Relaxed structures from a DFT study of the gas-phase addition MoO2Br2 + NH3 → Mo(NH2O)(OH)Br2

They can include metastable forms and fragments. Learned potentials proposed many of the starting structures.

A free molecule (2 Br, 3 H, 1 Mo, 1 N and 2 O atoms, triplet), relaxed in ωB97X-D3(BJ):
9
pbc="F F F"
Mo 0.082 0.003 -0.632
Br -0.924 0.022 -2.859
Br 2.352 0.61 -1.173
N 0.1 0.65 1.431
H -0.394 0.171 2.179
H 0.726 1.369 1.781
O -0.823 1.208 0.526
O -0.33 -1.783 -0.269
H -0.789 -2.25 -0.985

A free molecule (2 Br, 3 H, 1 Mo, 1 N and 2 O atoms, singlet), relaxed in ωB97X-D3(BJ):
9
pbc="F F F"
Mo 0.106 -0.009 -0.633
Br -0.857 -0.103 -2.871
Br 2.379 0.619 -1.119
N 0.046 0.698 1.405
H -0.458 0.227 2.152
H 0.644 1.442 1.753
O -0.862 1.208 0.458
O -0.277 -1.793 -0.22
H -0.721 -2.289 -0.925
